Relaxed crystal structures

LaMnAlO4 (I4mm), relaxed in r2SCAN+U:
{"group": "I4mm", "cell": {"a": 3.651, "c": 12.346}, "sites": [["La", "2a", 0, 0, 0], ["Mn", "2a", 0, 0, 0.2911], ["Al", "2a", 0, 0, 0.6663], ["O", "2a", 0, 0, 0.4595], ["O", "2a", 0, 0, 0.8108], ["O", "4b", 0, 0.5, 0.1444]]}

LaMnAlO4 (Pnma), relaxed in r2SCAN+U:
{"group": "Pbnm", "cell": {"a": 5.114, "b": 11.476, "c": 6.704}, "sites": [["Mn", "4a", 0, 0, 0], ["La", "4c", 0.9695, 0.2783, 0.25], ["Al", "4c", 0.4183, 0.0803, 0.25], ["O", "4c", 0.7586, 0.0787, 0.25], ["O", "4c", 0.2475, 0.4441, 0.25], ["O", "8d", 0.2681, 0.153, 0.0454]]}

LaMnAlO4 (P3), relaxed in r2SCAN+U:
{"group": "P3", "cell": {"a": 5.395, "c": 27.581}, "sites": [["La", "1a", 0, 0, 0.991], ["La", "1b", "1/3", "2/3", 0.068], ["La", "1c", "2/3", "1/3", 0.1501], ["La", "1a", 0, 0, 0.2285], ["La", "1b", "1/3", "2/3", 0.3074], ["La", "1c", "2/3", "1/3", 0.3866], ["La", "1a", 0, 0, 0.4649], ["La", "1b", "1/3", "2/3", 0.5451], ["La", "1c", "2/3", "1/3", 0.6275], ["Al", "1c", "2/3", "1/3", 0.0329], ["Al", "1a", 0, 0, 0.1107], ["Al", "1b", "1/3", "2/3", 0.1891], ["Al", "1c", "2/3", "1/3", 0.2686], ["Al", "1a", 0, 0, 0.3476], ["Al", "1b", "1/3", "2/3", 0.427], ["Al", "1c", "2/3", "1/3", 0.5062], ["Al", "1a", 0, 0, 0.5826], ["Al", "1b", "1/3", "2/3", 0.6671], ["Mn", "1a", 0, 0, 0.6806], ["Mn", "3d", 0.6578, 0.0005, 0.7589], ["Mn", "3d", 0.326, -0.0022, 0.8522], ["Mn", "1c", "2/3", "1/3", 0.9347], ["Mn", "1b", "1/3", "2/3", 0.9416], ["O", "3d", 0.448, 0.0098, -0.0074], ["O", "3d", 0.8733, 0.6673, 0.0714], ["O", "3d", 0.1346, 0.3317, 0.1506], ["O", "3d", 0.5194, -0.001, 0.2296], ["O", "3d", 0.8294, 0.6659, 0.3087], ["O", "3d", 0.1523, 0.333, 0.3878], ["O", "3d", 0.5277, 0.0003, 0.4669], ["O", "3d", 0.796, 0.6663, 0.546], ["O", "3d", 0.2215, 0.3374, 0.6246], ["O", "3d", 0.3566, 0.9742, 0.7072], ["O", "1a", 0, 0, 0.7986], ["O", "1b", "1/3", "2/3", 0.804], ["O", "1c", "2/3", "1/3", 0.803], ["O", "3d", 0.6646, -0.0028, 0.8949]]}

LaMnAlO4 (P1), relaxed in r2SCAN+U:
{"group": "P1", "cell": {"a": 5.406, "b": 5.403, "c": 34.483, "alpha": 91.57, "beta": 87.06, "gamma": 120.08}, "sites": [["La", "1a", 0, 0, 0.999], ["La", "1a", 0.3137, 0.6669, 0.0606], ["La", "1a", 0.6261, 0.3345, 0.1262], ["La", "1a", 0.9392, 0.0017, 0.189], ["La", "1a", 0.2524, 0.6691, 0.2522], ["La", "1a", 0.5654, 0.3364, 0.3156], ["La", "1a", 0.8787, 0.0038, 0.3788], ["La", "1a", 0.1916, 0.6711, 0.4422], ["La", "1a", 0.5047, 0.3385, 0.5061], ["La", "1a", 0.8185, 0.0057, 0.5668], ["La", "1a", 0.1312, 0.6736, 0.6322], ["Al", "1a", 0.6559, 0.3333, 0.0326], ["Al", "1a", 0.9694, 0.0006, 0.0949], ["Al", "1a", 0.2827, 0.6681, 0.1576], ["Al", "1a", 0.5956, 0.3354, 0.2213], ["Al", "1a", 0.9087, 0.0028, 0.2845], ["Al", "1a", 0.2218, 0.6701, 0.3478], ["Al", "1a", 0.5349, 0.3375, 0.4111], ["Al", "1a", 0.8482, 0.0048, 0.474], ["Al", "1a", 0.161, 0.6721, 0.5382], ["Al", "1a", 0.4738, 0.3395, 0.603], ["Al", "1a", 0.79, 0.0066, 0.6559], ["Mn", "1a", 0.0875, -0.0114, 0.7371], ["Mn", "1a", 0.786, 0.3513, 0.7366], ["Mn", "1a", 0.421, 0.6829, 0.7366], ["Mn", "1a", 0.7259, -0.0028, 0.8124], ["Mn", "1a", 0.3999, 0.3323, 0.8119], ["Mn", "1a", 0.0601, 0.6596, 0.8127], ["Mn", "1a", 0.366, -0.0027, 0.8877], ["Mn", "1a", 0.0403, 0.3202, 0.8879], ["Mn", "1a", 0.7095, 0.6734, 0.8873], ["Mn", "1a", 0.6831, 0.3356, 0.9537], ["Mn", "1a", 0.346, 0.6666, 0.9597], ["O", "1a", 0.4461, 0.0101, 0.0003], ["O", "1a", 0.9889, 0.4369, 0.0002], ["O", "1a", 0.5621, 0.5528, 0.0006], ["O", "1a", 0.8556, 0.6676, 0.0635], ["O", "1a", 0.3127, 0.2082, 0.0636], ["O", "1a", 0.7724, 0.1248, 0.0633], ["O", "1a", 0.0876, 0.3331, 0.1268], ["O", "1a", 0.6264, 0.7982, 0.1267], ["O", "1a", 0.1611, 0.8719, 0.127], ["O", "1a", 0.4732, 0.0011, 0.19], ["O", "1a", 0.9403, 0.536, 0.1902], ["O", "1a", 0.4056, 0.4684, 0.1899], ["O", "1a", 0.7179, 0.6681, 0.2534], ["O", "1a", 0.2521, 0.1364, 0.2532], ["O", "1a", 0.7837, 0.2022, 0.2535], ["O", "1a", 0.0981, 0.3359, 0.3166], ["O", "1a", 0.5666, 0.8696, 0.3168], ["O", "1a", 0.033, 0.8045, 0.3166], ["O", "1a", 0.3447, 0.0028, 0.38], ["O", "1a", 0.8782, 0.4715, 0.3798], ["O", "1a", 0.4095, 0.5363, 0.3801], ["O", "1a", 0.724, 0.6706, 0.4432], ["O", "1a", 0.1928, 0.204, 0.4434], ["O", "1a", 0.6596, 0.1395, 0.4431], ["O", "1a", 0.9719, 0.3377, 0.5066], ["O", "1a", 0.5045, 0.807, 0.5064], ["O", "1a", 0.0352, 0.8701, 0.5066], ["O", "1a", 0.351, 0.0065, 0.57], ["O", "1a", 0.8176, 0.5383, 0.5701], ["O", "1a", 0.2859, 0.4732, 0.5699], ["O", "1a", 0.5979, 0.675, 0.633], ["O", "1a", 0.128, 0.1387, 0.6328], ["O", "1a", 0.6646, 0.2049, 0.6331], ["O", "1a", 0.7745, 0.0063, 0.7057], ["O", "1a", 0.1095, 0.6762, 0.7011], ["O", "1a", 0.4195, 0.0155, 0.7716], ["O", "1a", 0.0954, 0.3396, 0.7713], ["O", "1a", 0.7443, 0.6641, 0.772], ["O", "1a", 0.0505, -0.0037, 0.8465], ["O", "1a", 0.7208, 0.3316, 0.8477], ["O", "1a", 0.3844, 0.666, 0.8465], ["O", "1a", 0.6894, -0.0059, 0.9223], ["O", "1a", 0.3619, 0.3378, 0.9219], ["O", "1a", 0.0311, 0.6648, 0.9216]]}

LaMnAlO4 (P4/nmm), relaxed in r2SCAN+U:
{"group": "P4/nmm", "origin": 2, "cell": {"a": 4.003, "c": 10.486}, "sites": [["Mn", "2a", 0.75, 0.25, 0], ["O", "2c", 0.25, 0.25, 0.053], ["Al", "2c", 0.25, 0.25, 0.2275], ["O", "4f", 0.75, 0.25, 0.2278], ["O", "2c", 0.25, 0.25, 0.4069], ["La", "2c", 0.25, 0.25, 0.636]]}

LaMnAlO4 (P1), relaxed in r2SCAN+U:
{"group": "P1", "cell": {"a": 5.392, "b": 5.403, "c": 27.724, "alpha": 89.57, "beta": 90.44, "gamma": 120.01}, "sites": [["La", "1a", 0, 0, 0.999], ["La", "1a", 0.3388, 0.6676, 0.075], ["La", "1a", 0.6723, 0.3298, 0.1566], ["La", "1a", 0.009, -0.006, 0.2347], ["La", "1a", 0.3461, 0.6594, 0.3134], ["La", "1a", 0.6817, 0.3233, 0.392], ["La", "1a", 0.0171, -0.0127, 0.4703], ["La", "1a", 0.3563, 0.6556, 0.5516], ["La", "1a", 0.6872, 0.3146, 0.6278], ["Al", "1a", 0.671, 0.3346, 0.0397], ["Al", "1a", 0.0042, -0.0033, 0.1174], ["Al", "1a", 0.3426, 0.6628, 0.1953], ["Al", "1a", 0.677, 0.3254, 0.2744], ["Al", "1a", 0.0139, -0.0097, 0.353], ["Al", "1a", 0.3507, 0.656, 0.4321], ["Al", "1a", 0.6852, 0.3199, 0.51], ["Al", "1a", 0.0224, -0.0123, 0.5879], ["Al", "1a", 0.6746, 0.0035, 0.7666], ["Mn", "1a", 0.3521, 0.6545, 0.6779], ["Mn", "1a", 0.0242, -0.0105, 0.6858], ["Mn", "1a", 0.3504, 0.3343, 0.7677], ["Mn", "1a", 0.0076, 0.6552, 0.7674], ["Mn", "1a", 0.3381, -0.0028, 0.8589], ["Mn", "1a", 0.0054, 0.3214, 0.8599], ["Mn", "1a", 0.6815, 0.6831, 0.8602], ["Mn", "1a", 0.6701, 0.3342, 0.9418], ["Mn", "1a", 0.3355, 0.6673, 0.949], ["O", "1a", 0.4471, 0.0074, 0.0007], ["O", "1a", 0.9898, 0.4371, -0.0016], ["O", "1a", 0.5593, 0.547, -0.001], ["O", "1a", 0.8835, 0.6748, 0.076], ["O", "1a", 0.3444, 0.2105, 0.0798], ["O", "1a", 0.8073, 0.1344, 0.0779], ["O", "1a", 0.1345, 0.318, 0.1591], ["O", "1a", 0.6631, 0.7912, 0.154], ["O", "1a", 0.1907, 0.8487, 0.1568], ["O", "1a", 0.5395, 0.0062, 0.2324], ["O", "1a", 0.0238, 0.5223, 0.2383], ["O", "1a", 0.5067, 0.4907, 0.2351], ["O", "1a", 0.8297, 0.6434, 0.3171], ["O", "1a", 0.3304, 0.1424, 0.3105], ["O", "1a", 0.8313, 0.1452, 0.3143], ["O", "1a", 0.183, 0.3362, 0.3897], ["O", "1a", 0.6971, 0.8214, 0.396], ["O", "1a", 0.2109, 0.8502, 0.3924], ["O", "1a", 0.5323, -0.0236, 0.4741], ["O", "1a", 0.0041, 0.5031, 0.4682], ["O", "1a", 0.479, 0.4504, 0.4718], ["O", "1a", 0.8268, 0.6611, 0.548], ["O", "1a", 0.366, 0.1257, 0.5527], ["O", "1a", 0.8999, 0.1997, 0.5497], ["O", "1a", 0.234, 0.3065, 0.6303], ["O", "1a", 0.6928, 0.8741, 0.6266], ["O", "1a", 0.1212, 0.7663, 0.6293], ["O", "1a", 0.374, -0.0071, 0.726], ["O", "1a", 0.9797, 0.2986, 0.7265], ["O", "1a", 0.6753, 0.7041, 0.7292], ["O", "1a", 0.9804, 0.0004, 0.8085], ["O", "1a", 0.6775, 0.292, 0.8077], ["O", "1a", 0.3803, 0.7031, 0.8084], ["O", "1a", 0.6736, -0.0042, 0.9052], ["O", "1a", 0.3468, 0.3384, 0.8998], ["O", "1a", 0.0118, 0.6612, 0.8999]]}

LaMnAlO4 (Pca21), relaxed in r2SCAN+U:
{"group": "Pca2_1", "cell": {"a": 5.214, "b": 5.207, "c": 12.221}, "sites": [["Al", "4a", -0.001, 0.2557, 0], ["La", "4a", 0.0155, 0.2484, 0.3303], ["Mn", "4a", 0.9636, 0.2646, 0.6242], ["O", "4a", -0.037, 0.3304, 0.1432], ["O", "4a", 0.9988, 0.2107, 0.7963], ["O", "4a", 0.2249, 0.5219, 0.963], ["O", "4a", 0.7748, 0.9727, 0.0002]]}

LaMnAlO4 (P3), relaxed in r2SCAN+U:
{"group": "P3", "cell": {"a": 5.428, "c": 16.183}, "sites": [["La", "1a", 0, 0, 0.997], ["La", "1b", "1/3", "2/3", 0.1269], ["La", "1c", "2/3", "1/3", 0.2675], ["La", "1a", 0, 0, 0.395], ["La", "1b", "1/3", "2/3", 0.5345], ["Al", "1c", "2/3", "1/3", 0.0665], ["Al", "1a", 0, 0, 0.1983], ["Al", "1b", "1/3", "2/3", 0.3333], ["Al", "1c", "2/3", "1/3", 0.4718], ["Al", "1a", 0, 0, 0.5835], ["Mn", "3d", 0.315, 0.9761, 0.7568], ["Mn", "1c", "2/3", "1/3", 0.8989], ["Mn", "1b", "1/3", "2/3", 0.9121], ["O", "3d", 0.4455, 0.0101, -0.0022], ["O", "3d", 0.877, 0.668, 0.1317], ["O", "3d", 0.1286, 0.3324, 0.2662], ["O", "3d", 0.5362, 0.001, 0.4008], ["O", "3d", 0.8001, 0.6697, 0.5346], ["O", "1a", 0, 0, 0.6893], ["O", "1b", "1/3", "2/3", 0.6789], ["O", "3d", 0.6567, 0.0028, 0.8292]]}

LaMnAlO4 (P21/c), relaxed in r2SCAN+U:
{"group": "P2_1/c", "cell": {"a": 5.772, "b": 6.585, "c": 11.342, "beta": 112.32}, "sites": [["La", "4e", 0.0536, 0.1104, 0.3438], ["Mn", "4e", 0.4041, 0.6335, 0.5804], ["Al", "4e", 0.4157, 0.1471, 0.6428], ["O", "4e", 0.2625, 0.1559, 0.7514], ["O", "4e", 0.2654, 0.6335, 0.7581], ["O", "4e", 0.2754, 0.5724, 0.0506], ["O", "4e", 0.3398, 0.1626, 0.0248]]}
